Relaxed surfaces of Cu2CdSnTe4 (I-42m)

Miller indices refer to the conventional cell with roughly a = 6.2 Å, c = 12.3 Å. A slab's termination, or an adsorbate's site, needn't be the most stable one. Unless it was free, the lattice is the bulk crystal's, which may come from another functional.

A (001) slab (3 Cd, 6 Cu, 3 Sn and 12 Te atoms), relaxed in r2SCAN+rVV10:
24
Lattice="6.2179 0 0 0 6.2179 0 0 0 32.8276" pbc="T T F"
Te 4.467 1.447 8.487
Cu 0 3.109 8.491
Te 1.751 4.771 8.487
Cd 0 0 10.204
Sn 3.109 3.109 10.278
Te 1.548 1.567 12.008
Te 4.67 4.651 12.008
Cu 3.109 0 13.32
Cu 0 3.109 13.351
Te 4.672 1.538 14.667
Te 1.546 4.68 14.667
Sn 0 0 16.414
Cd 3.109 3.109 16.414
Te 1.546 1.538 18.16
Te 4.672 4.68 18.16
Cu 3.109 0 19.508
Cu 0 3.109 19.476
Te 4.67 1.567 20.819
Te 1.548 4.651 20.819
Sn 3.109 3.109 22.55
Cd 0 0 22.623
Te 1.751 1.447 24.341
Cu 0 3.109 24.336
Te 4.467 4.771 24.341

A (001) slab (3 Cd, 6 Cu, 3 Sn and 12 Te atoms), relaxed in r2SCAN+rVV10 with the first 12 atoms held:
24
Lattice="6.2179 0 0 0 6.2179 0 0 0 31.0816" pbc="T T F"
Sn 0 0 11.593
Cd 3.109 3.109 11.593
Te 1.541 1.541 13.339
Te 4.677 4.677 13.339
Cu 3.109 0 14.668
Cu 0 3.109 14.668
Te 4.65 1.568 15.996
Te 1.568 4.65 15.996
Cd 0 0 17.742
Sn 3.109 3.109 17.742
Te 1.568 1.568 19.488
Te 4.65 4.65 19.488
Te 2.103 2.103 7.278
Te 4.115 4.115 7.278
Cu 3.109 0 8.435
Cu 0 3.109 8.435
Te 4.721 1.497 9.838
Te 1.497 4.721 9.838
Cu 3.109 0 20.802
Cu 0 3.109 20.802
Te 4.863 1.355 22.169
Te 1.355 4.863 22.169
Cd 3.109 3.109 23.285
Sn 0 0 24.279

A (112) slab (3 Cd, 6 Cu, 3 Sn and 12 Te atoms), relaxed in r2SCAN+rVV10 with the first 8 atoms held:
24
Lattice="7.5594 0 0 0 8.7935 0 0 0 22.5486" pbc="T T F"
Te 1.025 2.217 10.767
Te 1.025 6.576 10.767
Te 5.155 0 10.994
Te 5.133 4.397 11.025
Cd 2.445 0 11.782
Cu 6.225 2.198 11.782
Sn 2.445 4.397 11.782
Cu 6.225 6.595 11.782
Te 3.638 2.17 7.176
Te 3.638 6.623 7.176
Te 0.183 0 7.39
Te 0.254 4.397 7.371
Cd 5.12 4.397 8.132
Sn 5.054 0 8.181
Cu 1.257 2.206 8.196
Cu 1.257 6.588 8.196
Te 6.035 2.006 14.353
Te 6.035 6.787 14.353
Te 2.303 0 14.639
Te 2.512 4.397 14.647
Cu 3.576 2.132 14.722
Cd 7.289 4.397 14.684
Cu 3.576 6.661 14.722
Sn 7.309 0 16.007

A (110) slab (3 Cd, 6 Cu, 3 Sn and 12 Te atoms), relaxed in r2SCAN+rVV10 with the first 8 atoms held:
24
Lattice="7.5594 0 0 -2.4448 7.1531 0 0 0 25.3906" pbc="T T F"
Cu 3.78 0 11.606
Te 3.978 2.561 11.587
Cu -1.222 3.577 11.606
Te -1.025 6.138 11.624
Sn 0 0 13.804
Te -0.153 2.789 13.804
Cd 2.557 3.577 13.804
Te 2.427 6.396 13.804
Te -0.961 6.092 6.916
Te 3.911 2.609 7.146
Cu 3.418 0.223 7.784
Cu 6.009 3.847 7.784
Cd -2.246 7.011 9.158
Sn 2.577 3.562 9.357
Te -0.091 2.705 9.479
Te 2.525 6.365 9.479
Cu 3.796 0.041 16.014
Cu 6.304 3.548 16.014
Te -1.032 6.143 16.005
Te 3.908 2.611 16.06
Cd 7.093 0.334 17.64
Te -0.155 2.991 18.261
Te 2.234 6.333 18.261
Sn 2.657 3.505 18.515

A (102) slab (5 Cd, 10 Cu, 5 Sn and 20 Te atoms), relaxed in r2SCAN+rVV10:
40
Lattice="6.2179 0 0 0 17.49 0 0 0 23.4399" pbc="T T F"
Te 1.33 4.57 7.035
Te 1.656 8.55 7.134
Te 1.499 13.244 7.232
Te 1.583 17.333 7.236
Cd 2.636 2.376 7.933
Sn 2.729 10.937 7.936
Cu 2.704 6.434 7.957
Cu 2.772 15.253 8.024
Cu 0.322 4.246 9.35
Te 4.762 6.18 9.388
Te 4.816 14.976 9.422
Cd 0.081 8.515 9.52
Cu 0.26 12.971 9.471
Sn 0.031 17.372 9.52
Te 4.845 2.29 9.67
Te 4.813 10.985 9.718
Te 1.654 4.135 11.569
Te 1.66 12.81 11.628
Cu 3.245 2.11 11.675
Sn 3.241 6.437 11.72
Cd 3.183 15.182 11.72
Te 1.66 0.064 11.812
Cu 3.245 10.765 11.765
Te 1.654 8.74 11.871
Te 4.813 1.89 13.722
Te 4.845 10.585 13.769
Cd 0.081 4.36 13.92
Sn 0.031 12.993 13.92
Te 4.816 15.389 14.018
Cu 0.26 17.393 13.969
Te 4.762 6.695 14.052
Cu 0.322 8.629 14.09
Cu 2.772 15.111 15.416
Sn 2.729 1.938 15.504
Cu 2.704 6.441 15.483
Cd 2.636 10.499 15.507
Te 1.583 13.032 16.204
Te 1.499 17.12 16.208
Te 1.656 4.324 16.306
Te 1.33 8.305 16.405
